Relaxed structures from a DFT study of the reaction SiH3CH3(g) → SiH2CH3* + H* (dissociative adsorption; SiH2CH3 goes to the Sn atom and H to the Si atom) at the two atoms of one dimer (bare Si and bare Sn) on clean Si(001)-2×1

They can include metastable forms and reference structures, such as a clean host or a free molecule. Learned potentials proposed many of the starting structures, and made any amorphous part.

A slab (CH38Si112Sn), relaxed in r2SCAN+rVV10 with the first 64 atoms held:
152
Lattice="15.3748 0 0 0 15.3748 0 0 0 25" pbc="T T F"
H 1.922 0.789 6
H 5.766 0.789 6
H 9.609 0.789 6
H 13.453 0.789 6
H 1.922 3.055 6
H 5.766 3.055 6
H 9.609 3.055 6
H 13.453 3.055 6
H 1.922 4.633 6
H 5.766 4.633 6
H 9.609 4.633 6
H 13.453 4.633 6
H 1.922 6.899 6
H 5.766 6.899 6
H 9.609 6.899 6
H 13.453 6.899 6
H 1.922 8.476 6
H 5.766 8.476 6
H 9.609 8.476 6
H 13.453 8.476 6
H 1.922 10.742 6
H 5.766 10.742 6
H 9.609 10.742 6
H 13.453 10.742 6
H 1.922 12.32 6
H 5.766 12.32 6
H 9.609 12.32 6
H 13.453 12.32 6
H 1.922 14.586 6
H 5.766 14.586 6
H 9.609 14.586 6
H 13.453 14.586 6
Si 1.922 1.922 6.968
Si 5.766 1.922 6.968
Si 9.609 1.922 6.968
Si 13.453 1.922 6.968
Si 1.922 5.766 6.968
Si 5.766 5.766 6.968
Si 9.609 5.766 6.968
Si 13.453 5.766 6.968
Si 1.922 9.609 6.968
Si 5.766 9.609 6.968
Si 9.609 9.609 6.968
Si 13.453 9.609 6.968
Si 1.922 13.453 6.968
Si 5.766 13.453 6.968
Si 9.609 13.453 6.968
Si 13.453 13.453 6.968
Si 0 1.922 8.327
Si 3.844 1.922 8.327
Si 7.687 1.922 8.327
Si 11.531 1.922 8.327
Si 0 5.766 8.327
Si 3.844 5.766 8.327
Si 7.687 5.766 8.327
Si 11.531 5.766 8.327
Si 0 9.609 8.327
Si 3.844 9.609 8.327
Si 7.687 9.609 8.327
Si 11.531 9.609 8.327
Si 0 13.453 8.327
Si 3.844 13.453 8.327
Si 7.687 13.453 8.327
Si 11.531 13.453 8.327
Si 3.911 0 9.681
Si 7.676 0 9.685
Si 11.598 0 9.682
Si 15.36 0 9.685
Si 3.858 3.842 9.682
Si 7.634 3.845 9.688
Si 11.543 3.843 9.69
Si 15.311 3.84 9.678
Si 3.904 7.688 9.678
Si 7.669 7.688 9.682
Si 11.591 7.688 9.682
Si 15.351 7.687 9.686
Si 3.859 11.533 9.682
Si 7.634 11.529 9.688
Si 11.542 11.53 9.691
Si 15.311 11.534 9.678
Si 1.957 0 10.938
Si 9.646 0 10.943
Si 1.889 3.842 10.938
Si 1.949 7.688 10.935
Si 9.635 7.688 10.939
Si 1.89 11.532 10.939
Si 9.583 3.86 10.967
Si 9.582 11.51 10.97
Si 5.797 0.001 11.139
Si 13.485 0.001 11.141
Si 5.735 3.838 11.13
Si 13.428 3.836 11.134
Si 5.788 7.688 11.133
Si 13.475 7.687 11.145
Si 5.736 11.536 11.131
Si 13.428 11.538 11.134
Si 1.923 1.922 12.267
Si 9.611 1.921 12.279
Si 1.919 5.767 12.261
Si 9.613 5.792 12.289
Si 1.918 9.608 12.263
Si 9.609 9.58 12.297
Si 1.924 13.453 12.265
Si 9.614 13.452 12.274
Si 5.767 1.922 12.546
Si 5.758 5.759 12.528
Si 13.448 5.751 12.538
Si 5.757 9.616 12.531
Si 13.449 9.623 12.537
Si 5.767 13.454 12.544
Si 13.45 1.918 12.553
Si 13.452 13.458 12.551
Si 3.743 1.813 13.8
Si 11.429 1.792 13.822
Si 0.107 2.024 13.803
Si 7.786 2.032 13.812
Si 0.1 5.654 13.793
Si 7.783 5.675 13.764
Si 11.439 5.825 13.807
Si 3.738 5.865 13.788
Si 3.738 9.501 13.792
Si 11.442 9.548 13.809
Si 0.1 9.719 13.795
Si 7.777 9.702 13.779
Si 0.108 13.35 13.801
Si 7.79 13.357 13.802
Si 3.742 13.558 13.799
Si 11.431 13.59 13.817
Si 1.003 0 14.537
Si 2.855 3.839 14.531
Si 10.53 3.815 14.494
Si 0.975 7.685 14.529
Si 2.857 11.53 14.531
Si 10.543 11.564 14.488
Si 8.67 0.007 14.55
Si 8.427 7.686 14.775
Si 8.311 3.868 15.235
Si 3.207 7.68 15.243
Si 8.326 11.527 15.224
Si 10.894 0.001 15.287
Si 0.631 3.843 15.253
Si 0.633 11.53 15.253
Si 3.229 15.373 15.261
Sn 10.979 7.686 15.69
H 7.341 7.584 16.138
H 5.096 9.319 17.091
H 6.6 10.221 17.402
Si 6.942 7.798 17.632
C 5.986 9.376 17.721
H 6.163 6.571 17.908
H 8.225 7.806 18.364
H 5.663 9.547 18.751

A slab (CH38Si112Sn), relaxed in r2SCAN+rVV10 with the first 64 atoms held:
152
Lattice="15.3748 0 0 0 15.3748 0 0 0 25" pbc="T T F"
H 1.922 0.789 6
H 5.766 0.789 6
H 9.609 0.789 6
H 13.453 0.789 6
H 1.922 3.055 6
H 5.766 3.055 6
H 9.609 3.055 6
H 13.453 3.055 6
H 1.922 4.633 6
H 5.766 4.633 6
H 9.609 4.633 6
H 13.453 4.633 6
H 1.922 6.899 6
H 5.766 6.899 6
H 9.609 6.899 6
H 13.453 6.899 6
H 1.922 8.476 6
H 5.766 8.476 6
H 9.609 8.476 6
H 13.453 8.476 6
H 1.922 10.742 6
H 5.766 10.742 6
H 9.609 10.742 6
H 13.453 10.742 6
H 1.922 12.32 6
H 5.766 12.32 6
H 9.609 12.32 6
H 13.453 12.32 6
H 1.922 14.586 6
H 5.766 14.586 6
H 9.609 14.586 6
H 13.453 14.586 6
Si 1.922 1.922 6.968
Si 5.766 1.922 6.968
Si 9.609 1.922 6.968
Si 13.453 1.922 6.968
Si 1.922 5.766 6.968
Si 5.766 5.766 6.968
Si 9.609 5.766 6.968
Si 13.453 5.766 6.968
Si 1.922 9.609 6.968
Si 5.766 9.609 6.968
Si 9.609 9.609 6.968
Si 13.453 9.609 6.968
Si 1.922 13.453 6.968
Si 5.766 13.453 6.968
Si 9.609 13.453 6.968
Si 13.453 13.453 6.968
Si 0 1.922 8.327
Si 3.844 1.922 8.327
Si 7.687 1.922 8.327
Si 11.531 1.922 8.327
Si 0 5.766 8.327
Si 3.844 5.766 8.327
Si 7.687 5.766 8.327
Si 11.531 5.766 8.327
Si 0 9.609 8.327
Si 3.844 9.609 8.327
Si 7.687 9.609 8.327
Si 11.531 9.609 8.327
Si 0 13.453 8.327
Si 3.844 13.453 8.327
Si 7.687 13.453 8.327
Si 11.531 13.453 8.327
Si 3.91 0 9.681
Si 7.676 0 9.685
Si 11.598 -0.001 9.681
Si 15.36 0 9.685
Si 3.859 3.842 9.683
Si 7.633 3.846 9.688
Si 11.543 3.844 9.69
Si 15.312 3.841 9.678
Si 3.904 7.687 9.679
Si 7.669 7.687 9.683
Si 11.591 7.687 9.682
Si 15.351 7.687 9.686
Si 3.858 11.533 9.682
Si 7.633 11.53 9.688
Si 11.542 11.531 9.689
Si 15.311 11.534 9.677
Si 1.956 0 10.939
Si 1.89 3.843 10.939
Si 1.949 7.688 10.935
Si 9.635 7.686 10.939
Si 1.889 11.532 10.938
Si 9.646 15.373 10.942
Si 9.583 3.863 10.968
Si 9.582 11.514 10.967
Si 5.796 -0.001 11.139
Si 13.485 -0.001 11.141
Si 5.736 3.84 11.134
Si 13.429 3.836 11.132
Si 5.788 7.687 11.134
Si 13.475 7.688 11.144
Si 5.735 11.536 11.132
Si 13.428 11.539 11.132
Si 1.924 1.922 12.266
Si 9.614 1.921 12.274
Si 1.919 5.767 12.263
Si 9.609 5.793 12.295
Si 1.918 9.608 12.262
Si 9.61 9.582 12.289
Si 1.923 13.453 12.266
Si 9.611 13.453 12.278
Si 5.765 1.92 12.544
Si 13.452 1.918 12.55
Si 5.758 5.76 12.536
Si 13.45 5.752 12.537
Si 5.756 9.615 12.53
Si 13.449 9.625 12.536
Si 5.766 13.453 12.547
Si 13.45 13.456 12.553
Si 3.741 1.817 13.801
Si 11.431 1.788 13.816
Si 0.107 2.025 13.801
Si 7.789 2.015 13.801
Si 0.1 5.656 13.794
Si 7.783 5.674 13.778
Si 11.442 5.826 13.806
Si 3.736 5.874 13.794
Si 3.736 9.507 13.792
Si 11.44 9.555 13.804
Si 0.099 9.721 13.793
Si 7.781 9.7 13.767
Si 0.106 13.349 13.802
Si 7.787 13.343 13.81
Si 3.74 13.561 13.801
Si 11.429 13.585 13.821
Si 1.001 0 14.535
Si 2.855 3.845 14.532
Si 10.54 3.812 14.487
Si 0.976 7.689 14.528
Si 2.854 11.534 14.533
Si 10.529 11.564 14.495
Si 8.672 15.367 14.55
Si 8.435 7.69 14.778
Si 8.322 3.846 15.223
Si 3.204 7.692 15.247
Si 8.311 11.509 15.235
Si 3.225 0.002 15.261
Si 10.897 0.001 15.287
Si 0.631 3.844 15.253
Si 0.63 11.531 15.254
Sn 10.99 7.694 15.682
H 7.49 7.903 16.226
H 5.948 6.06 16.562
Si 6.756 7.043 17.311
H 8.686 5.631 17.867
H 5.917 8.088 17.938
C 8.051 6.326 18.417
H 8.673 7.11 18.852
H 7.569 5.776 19.229

A slab (CH38Si112Sn), relaxed in r2SCAN+rVV10 with the first 64 atoms held:
152
Lattice="15.3748 0 0 0 15.3748 0 0 0 25" pbc="T T F"
H 1.922 0.789 6
H 5.766 0.789 6
H 9.609 0.789 6
H 13.453 0.789 6
H 1.922 3.055 6
H 5.766 3.055 6
H 9.609 3.055 6
H 13.453 3.055 6
H 1.922 4.633 6
H 5.766 4.633 6
H 9.609 4.633 6
H 13.453 4.633 6
H 1.922 6.899 6
H 5.766 6.899 6
H 9.609 6.899 6
H 13.453 6.899 6
H 1.922 8.476 6
H 5.766 8.476 6
H 9.609 8.476 6
H 13.453 8.476 6
H 1.922 10.742 6
H 5.766 10.742 6
H 9.609 10.742 6
H 13.453 10.742 6
H 1.922 12.32 6
H 5.766 12.32 6
H 9.609 12.32 6
H 13.453 12.32 6
H 1.922 14.586 6
H 5.766 14.586 6
H 9.609 14.586 6
H 13.453 14.586 6
Si 1.922 1.922 6.968
Si 5.766 1.922 6.968
Si 9.609 1.922 6.968
Si 13.453 1.922 6.968
Si 1.922 5.766 6.968
Si 5.766 5.766 6.968
Si 9.609 5.766 6.968
Si 13.453 5.766 6.968
Si 1.922 9.609 6.968
Si 5.766 9.609 6.968
Si 9.609 9.609 6.968
Si 13.453 9.609 6.968
Si 1.922 13.453 6.968
Si 5.766 13.453 6.968
Si 9.609 13.453 6.968
Si 13.453 13.453 6.968
Si 0 1.922 8.327
Si 3.844 1.922 8.327
Si 7.687 1.922 8.327
Si 11.531 1.922 8.327
Si 0 5.766 8.327
Si 3.844 5.766 8.327
Si 7.687 5.766 8.327
Si 11.531 5.766 8.327
Si 0 9.609 8.327
Si 3.844 9.609 8.327
Si 7.687 9.609 8.327
Si 11.531 9.609 8.327
Si 0 13.453 8.327
Si 3.844 13.453 8.327
Si 7.687 13.453 8.327
Si 11.531 13.453 8.327
Si 3.91 0 9.68
Si 7.676 0 9.686
Si 11.597 0 9.682
Si 15.359 0 9.685
Si 3.859 3.842 9.682
Si 7.633 3.845 9.688
Si 11.543 3.844 9.69
Si 15.312 3.841 9.678
Si 3.905 7.687 9.679
Si 7.668 7.687 9.683
Si 11.591 7.687 9.683
Si 15.352 7.687 9.687
Si 3.859 11.533 9.681
Si 7.633 11.53 9.688
Si 11.544 11.531 9.689
Si 15.312 11.535 9.678
Si 1.955 0 10.938
Si 9.645 -0.001 10.943
Si 1.89 3.843 10.939
Si 1.95 7.687 10.937
Si 9.634 7.685 10.939
Si 1.89 11.532 10.937
Si 9.583 3.86 10.967
Si 9.583 11.513 10.966
Si 5.796 0.001 11.138
Si 13.483 0 11.143
Si 5.736 3.84 11.132
Si 13.428 3.836 11.134
Si 5.789 7.687 11.135
Si 13.475 7.688 11.146
Si 5.736 11.536 11.131
Si 13.429 11.54 11.133
Si 1.922 1.921 12.266
Si 9.611 1.921 12.278
Si 1.92 5.766 12.264
Si 9.609 5.79 12.292
Si 1.919 9.609 12.263
Si 9.61 9.582 12.288
Si 1.922 13.453 12.265
Si 9.612 13.451 12.277
Si 5.766 1.922 12.544
Si 5.759 5.759 12.534
Si 13.45 5.751 12.539
Si 5.758 9.616 12.531
Si 13.452 9.626 12.537
Si 5.765 13.454 12.544
Si 13.45 1.919 12.553
Si 13.449 13.457 12.554
Si 3.741 1.816 13.799
Si 11.427 1.791 13.821
Si 0.107 2.025 13.803
Si 7.786 2.026 13.807
Si 0.102 5.657 13.796
Si 7.784 5.668 13.776
Si 11.439 5.819 13.805
Si 3.739 5.872 13.794
Si 3.738 9.506 13.791
Si 11.439 9.56 13.8
Si 0.102 9.72 13.796
Si 7.784 9.705 13.771
Si 0.108 13.35 13.801
Si 7.786 13.349 13.804
Si 3.74 13.562 13.798
Si 11.427 13.588 13.823
Si 1.003 0 14.536
Si 8.667 0 14.548
Si 2.855 3.844 14.532
Si 10.526 3.811 14.498
Si 0.982 7.688 14.53
Si 2.855 11.534 14.531
Si 10.527 11.567 14.497
Si 8.428 7.687 14.778
Si 8.309 3.853 15.243
Si 3.212 7.69 15.247
Si 8.307 11.518 15.237
Si 3.228 0.001 15.261
Si 10.89 0.003 15.289
Si 0.632 3.843 15.253
Si 0.632 11.532 15.255
Sn 10.993 7.692 15.669
H 7.324 7.773 16.113
Si 7.482 7.464 17.643
H 8.355 6.278 17.744
H 6.075 7.13 17.961
H 9.118 9.239 18.137
H 7.462 9.845 18.258
C 8.109 8.994 18.47
H 8.134 8.833 19.551

A slab (CH38Si112Sn), relaxed in r2SCAN+rVV10 with the first 64 atoms held:
152
Lattice="15.3748 0 0 0 15.3748 0 0 0 25" pbc="T T F"
H 1.922 0.789 6
H 5.766 0.789 6
H 9.609 0.789 6
H 13.453 0.789 6
H 1.922 3.055 6
H 5.766 3.055 6
H 9.609 3.055 6
H 13.453 3.055 6
H 1.922 4.633 6
H 5.766 4.633 6
H 9.609 4.633 6
H 13.453 4.633 6
H 1.922 6.899 6
H 5.766 6.899 6
H 9.609 6.899 6
H 13.453 6.899 6
H 1.922 8.476 6
H 5.766 8.476 6
H 9.609 8.476 6
H 13.453 8.476 6
H 1.922 10.742 6
H 5.766 10.742 6
H 9.609 10.742 6
H 13.453 10.742 6
H 1.922 12.32 6
H 5.766 12.32 6
H 9.609 12.32 6
H 13.453 12.32 6
H 1.922 14.586 6
H 5.766 14.586 6
H 9.609 14.586 6
H 13.453 14.586 6
Si 1.922 1.922 6.968
Si 5.766 1.922 6.968
Si 9.609 1.922 6.968
Si 13.453 1.922 6.968
Si 1.922 5.766 6.968
Si 5.766 5.766 6.968
Si 9.609 5.766 6.968
Si 13.453 5.766 6.968
Si 1.922 9.609 6.968
Si 5.766 9.609 6.968
Si 9.609 9.609 6.968
Si 13.453 9.609 6.968
Si 1.922 13.453 6.968
Si 5.766 13.453 6.968
Si 9.609 13.453 6.968
Si 13.453 13.453 6.968
Si 0 1.922 8.327
Si 3.844 1.922 8.327
Si 7.687 1.922 8.327
Si 11.531 1.922 8.327
Si 0 5.766 8.327
Si 3.844 5.766 8.327
Si 7.687 5.766 8.327
Si 11.531 5.766 8.327
Si 0 9.609 8.327
Si 3.844 9.609 8.327
Si 7.687 9.609 8.327
Si 11.531 9.609 8.327
Si 0 13.453 8.327
Si 3.844 13.453 8.327
Si 7.687 13.453 8.327
Si 11.531 13.453 8.327
Si 3.908 0 9.681
Si 7.675 0 9.686
Si 11.599 0 9.681
Si 15.36 0 9.687
Si 3.862 3.842 9.682
Si 7.632 3.844 9.688
Si 11.54 3.843 9.69
Si 15.315 3.839 9.676
Si 3.907 7.687 9.68
Si 7.663 7.688 9.682
Si 11.586 7.687 9.681
Si 15.355 7.687 9.686
Si 3.862 11.533 9.682
Si 7.633 11.531 9.688
Si 11.54 11.532 9.69
Si 15.315 11.536 9.676
Si 1.956 0.001 10.944
Si 9.647 0 10.941
Si 1.893 3.841 10.936
Si 1.953 7.688 10.938
Si 9.63 7.687 10.937
Si 1.893 11.534 10.936
Si 9.58 3.857 10.969
Si 9.581 11.516 10.97
Si 5.794 0 11.14
Si 13.483 0 11.144
Si 5.737 3.842 11.136
Si 13.43 3.828 11.126
Si 5.788 7.688 11.143
Si 13.472 7.688 11.137
Si 5.737 11.532 11.137
Si 13.43 11.547 11.127
Si 1.922 1.924 12.27
Si 9.61 1.917 12.28
Si 1.926 5.763 12.261
Si 9.577 5.79 12.284
Si 1.926 9.613 12.26
Si 9.577 9.584 12.285
Si 1.922 13.451 12.268
Si 9.61 13.456 12.279
Si 5.763 1.921 12.545
Si 13.472 5.747 12.522
Si 5.767 5.758 12.544
Si 5.768 9.617 12.544
Si 13.471 9.628 12.522
Si 5.764 13.454 12.546
Si 13.45 1.918 12.557
Si 13.45 13.457 12.557
Si 11.442 5.732 13.747
Si 11.443 9.643 13.749
Si 3.739 1.82 13.805
Si 11.428 1.775 13.825
Si 0.106 2.028 13.806
Si 7.784 2.018 13.809
Si 0.112 5.651 13.79
Si 7.788 5.71 13.801
Si 3.74 5.871 13.797
Si 3.74 9.505 13.796
Si 0.112 9.724 13.789
Si 7.788 9.665 13.803
Si 0.107 13.346 13.805
Si 7.785 13.355 13.809
Si 3.739 13.557 13.804
Si 11.427 13.602 13.825
Si 0.999 0 14.536
Si 2.851 3.847 14.539
Si 10.491 3.767 14.516
Si 0.985 7.688 14.521
Si 2.852 11.529 14.538
Si 10.491 11.61 14.516
Si 8.672 0 14.557
Si 8.152 7.687 15.029
Si 8.28 3.856 15.23
Si 8.281 11.518 15.233
Si 3.221 0.001 15.258
Si 10.9 0.001 15.305
Si 0.623 3.846 15.265
Si 3.208 7.689 15.252
Sn 10.762 7.687 15.312
Si 0.624 11.528 15.264
H 7.491 7.686 16.367
H 14.2 6.91 16.647
H 14.123 8.684 16.705
C 13.87 7.766 17.241
Si 12.026 7.671 17.556
H 14.423 7.759 18.183
H 11.671 6.417 18.268
H 11.558 8.829 18.361

A slab (CH38Si112Sn), relaxed in r2SCAN+rVV10 with the first 64 atoms held:
152
Lattice="15.3748 0 0 0 15.3748 0 0 0 25" pbc="T T F"
H 1.922 0.789 6
H 5.766 0.789 6
H 9.609 0.789 6
H 13.453 0.789 6
H 1.922 3.055 6
H 5.766 3.055 6
H 9.609 3.055 6
H 13.453 3.055 6
H 1.922 4.633 6
H 5.766 4.633 6
H 9.609 4.633 6
H 13.453 4.633 6
H 1.922 6.899 6
H 5.766 6.899 6
H 9.609 6.899 6
H 13.453 6.899 6
H 1.922 8.476 6
H 5.766 8.476 6
H 9.609 8.476 6
H 13.453 8.476 6
H 1.922 10.742 6
H 5.766 10.742 6
H 9.609 10.742 6
H 13.453 10.742 6
H 1.922 12.32 6
H 5.766 12.32 6
H 9.609 12.32 6
H 13.453 12.32 6
H 1.922 14.586 6
H 5.766 14.586 6
H 9.609 14.586 6
H 13.453 14.586 6
Si 1.922 1.922 6.968
Si 5.766 1.922 6.968
Si 9.609 1.922 6.968
Si 13.453 1.922 6.968
Si 1.922 5.766 6.968
Si 5.766 5.766 6.968
Si 9.609 5.766 6.968
Si 13.453 5.766 6.968
Si 1.922 9.609 6.968
Si 5.766 9.609 6.968
Si 9.609 9.609 6.968
Si 13.453 9.609 6.968
Si 1.922 13.453 6.968
Si 5.766 13.453 6.968
Si 9.609 13.453 6.968
Si 13.453 13.453 6.968
Si 0 1.922 8.327
Si 3.844 1.922 8.327
Si 7.687 1.922 8.327
Si 11.531 1.922 8.327
Si 0 5.766 8.327
Si 3.844 5.766 8.327
Si 7.687 5.766 8.327
Si 11.531 5.766 8.327
Si 0 9.609 8.327
Si 3.844 9.609 8.327
Si 7.687 9.609 8.327
Si 11.531 9.609 8.327
Si 0 13.453 8.327
Si 3.844 13.453 8.327
Si 7.687 13.453 8.327
Si 11.531 13.453 8.327
Si 3.911 0 9.683
Si 7.675 0 9.688
Si 11.598 0 9.68
Si 15.362 0 9.685
Si 3.864 3.842 9.685
Si 7.632 3.844 9.69
Si 11.539 3.843 9.689
Si 15.317 3.84 9.674
Si 3.906 7.687 9.683
Si 7.66 7.686 9.682
Si 11.585 7.687 9.681
Si 15.357 7.687 9.685
Si 3.862 11.533 9.684
Si 7.628 11.532 9.687
Si 11.539 11.532 9.688
Si 15.317 11.536 9.674
Si 1.956 -0.001 10.941
Si 9.648 0 10.942
Si 1.893 3.842 10.936
Si 1.951 7.687 10.941
Si 9.626 7.686 10.934
Si 1.892 11.532 10.938
Si 9.58 3.858 10.971
Si 9.576 11.52 10.964
Si 5.796 0 11.145
Si 13.485 0 11.139
Si 5.739 3.841 11.144
Si 13.431 3.83 11.122
Si 5.787 7.686 11.147
Si 13.473 7.688 11.134
Si 5.737 11.534 11.141
Si 13.432 11.547 11.12
Si 1.92 1.922 12.266
Si 9.612 1.918 12.282
Si 1.921 5.762 12.264
Si 9.577 5.791 12.284
Si 1.92 9.611 12.267
Si 9.567 9.587 12.272
Si 1.92 13.451 12.268
Si 9.61 13.455 12.281
Si 13.453 1.919 12.548
Si 13.476 5.748 12.519
Si 5.767 9.617 12.549
Si 13.474 9.63 12.514
Si 13.452 13.455 12.549
Si 5.765 1.919 12.556
Si 5.77 5.757 12.553
Si 5.764 13.455 12.555
Si 11.448 5.733 13.741
Si 11.437 9.642 13.718
Si 3.732 1.815 13.804
Si 11.437 1.773 13.82
Si 0.103 2.03 13.8
Si 7.792 2.015 13.818
Si 0.107 5.65 13.798
Si 7.795 5.708 13.811
Si 3.736 5.869 13.797
Si 3.737 9.506 13.798
Si 0.103 9.723 13.799
Si 7.79 9.666 13.804
Si 0.103 13.343 13.802
Si 7.789 13.357 13.817
Si 3.733 13.56 13.807
Si 11.435 13.598 13.821
Si 0.98 -0.001 14.537
Si 2.845 3.844 14.537
Si 10.507 3.765 14.512
Si 0.976 7.686 14.53
Si 2.847 11.53 14.54
Si 10.501 11.604 14.507
Si 8.693 15.372 14.558
Si 8.166 7.69 15.034
Si 8.302 3.854 15.237
Si 3.201 7.687 15.247
Si 8.293 11.516 15.236
Si 3.202 0.001 15.261
Si 0.618 3.84 15.266
Sn 10.781 7.691 15.299
Si 0.619 11.532 15.268
Si 10.923 15.373 15.303
H 7.509 7.693 16.373
H 12.869 10.328 16.937
H 13.529 7.384 17.118
Si 12.205 7.994 17.424
C 12.376 9.823 17.771
H 11.4 10.287 17.925
H 11.6 7.265 18.567
H 12.979 9.99 18.665

A slab (CH38Si112Sn), relaxed in r2SCAN+rVV10 with the first 64 atoms held:
152
Lattice="15.3748 0 0 0 15.3748 0 0 0 25" pbc="T T F"
H 1.922 0.789 6
H 5.766 0.789 6
H 9.609 0.789 6
H 13.453 0.789 6
H 1.922 3.055 6
H 5.766 3.055 6
H 9.609 3.055 6
H 13.453 3.055 6
H 1.922 4.633 6
H 5.766 4.633 6
H 9.609 4.633 6
H 13.453 4.633 6
H 1.922 6.899 6
H 5.766 6.899 6
H 9.609 6.899 6
H 13.453 6.899 6
H 1.922 8.476 6
H 5.766 8.476 6
H 9.609 8.476 6
H 13.453 8.476 6
H 1.922 10.742 6
H 5.766 10.742 6
H 9.609 10.742 6
H 13.453 10.742 6
H 1.922 12.32 6
H 5.766 12.32 6
H 9.609 12.32 6
H 13.453 12.32 6
H 1.922 14.586 6
H 5.766 14.586 6
H 9.609 14.586 6
H 13.453 14.586 6
Si 1.922 1.922 6.968
Si 5.766 1.922 6.968
Si 9.609 1.922 6.968
Si 13.453 1.922 6.968
Si 1.922 5.766 6.968
Si 5.766 5.766 6.968
Si 9.609 5.766 6.968
Si 13.453 5.766 6.968
Si 1.922 9.609 6.968
Si 5.766 9.609 6.968
Si 9.609 9.609 6.968
Si 13.453 9.609 6.968
Si 1.922 13.453 6.968
Si 5.766 13.453 6.968
Si 9.609 13.453 6.968
Si 13.453 13.453 6.968
Si 0 1.922 8.327
Si 3.844 1.922 8.327
Si 7.687 1.922 8.327
Si 11.531 1.922 8.327
Si 0 5.766 8.327
Si 3.844 5.766 8.327
Si 7.687 5.766 8.327
Si 11.531 5.766 8.327
Si 0 9.609 8.327
Si 3.844 9.609 8.327
Si 7.687 9.609 8.327
Si 11.531 9.609 8.327
Si 0 13.453 8.327
Si 3.844 13.453 8.327
Si 7.687 13.453 8.327
Si 11.531 13.453 8.327
Si 3.909 0 9.681
Si 7.675 0 9.686
Si 11.598 0 9.682
Si 15.36 0 9.687
Si 3.862 3.842 9.682
Si 7.632 3.844 9.688
Si 11.54 3.843 9.69
Si 15.316 3.839 9.676
Si 3.907 7.687 9.68
Si 7.663 7.687 9.682
Si 11.586 7.687 9.681
Si 15.355 7.687 9.686
Si 3.862 11.533 9.682
Si 7.632 11.531 9.688
Si 11.54 11.532 9.69
Si 15.315 11.535 9.676
Si 1.956 0.001 10.942
Si 9.647 -0.001 10.941
Si 1.893 3.84 10.935
Si 1.953 7.688 10.937
Si 9.629 7.687 10.937
Si 1.893 11.534 10.936
Si 9.58 3.857 10.969
Si 9.58 11.516 10.969
Si 5.794 0 11.139
Si 13.483 0 11.145
Si 5.737 3.842 11.136
Si 13.43 3.828 11.127
Si 5.787 7.687 11.143
Si 13.472 7.688 11.138
Si 5.737 11.532 11.136
Si 13.43 11.547 11.127
Si 1.922 1.923 12.269
Si 9.609 1.918 12.28
Si 1.925 5.762 12.259
Si 9.576 5.79 12.284
Si 1.926 9.612 12.261
Si 9.577 9.584 12.285
Si 1.922 13.452 12.268
Si 9.609 13.455 12.28
Si 5.763 1.921 12.545
Si 13.472 5.747 12.522
Si 5.767 5.758 12.544
Si 5.767 9.617 12.544
Si 13.471 9.628 12.523
Si 5.763 13.454 12.546
Si 13.45 1.918 12.558
Si 13.45 13.457 12.559
Si 11.442 5.733 13.747
Si 11.442 9.643 13.749
Si 3.739 1.818 13.805
Si 11.427 1.774 13.826
Si 0.108 2.029 13.807
Si 7.783 2.018 13.808
Si 0.112 5.65 13.789
Si 7.787 5.709 13.801
Si 3.739 5.872 13.795
Si 3.74 9.505 13.796
Si 0.112 9.723 13.79
Si 7.788 9.665 13.802
Si 0.108 13.347 13.806
Si 7.784 13.355 13.809
Si 3.738 13.559 13.803
Si 11.426 13.601 13.826
Si 1.002 0 14.537
Si 2.852 3.847 14.539
Si 10.49 3.766 14.515
Si 0.985 7.687 14.521
Si 2.853 11.529 14.538
Si 10.489 11.61 14.516
Si 8.669 0 14.556
Si 8.151 7.687 15.029
Si 8.28 3.856 15.23
Si 8.278 11.518 15.233
Si 3.225 0.001 15.263
Si 10.896 0.001 15.305
Si 0.625 3.847 15.266
Si 3.208 7.688 15.252
Sn 10.761 7.688 15.313
Si 0.626 11.529 15.264
H 7.488 7.687 16.366
H 14.159 6.779 16.662
H 14.169 8.556 16.682
C 13.872 7.662 17.237
Si 12.026 7.669 17.556
H 14.426 7.648 18.179
H 11.608 6.456 18.303
H 11.619 8.872 18.327
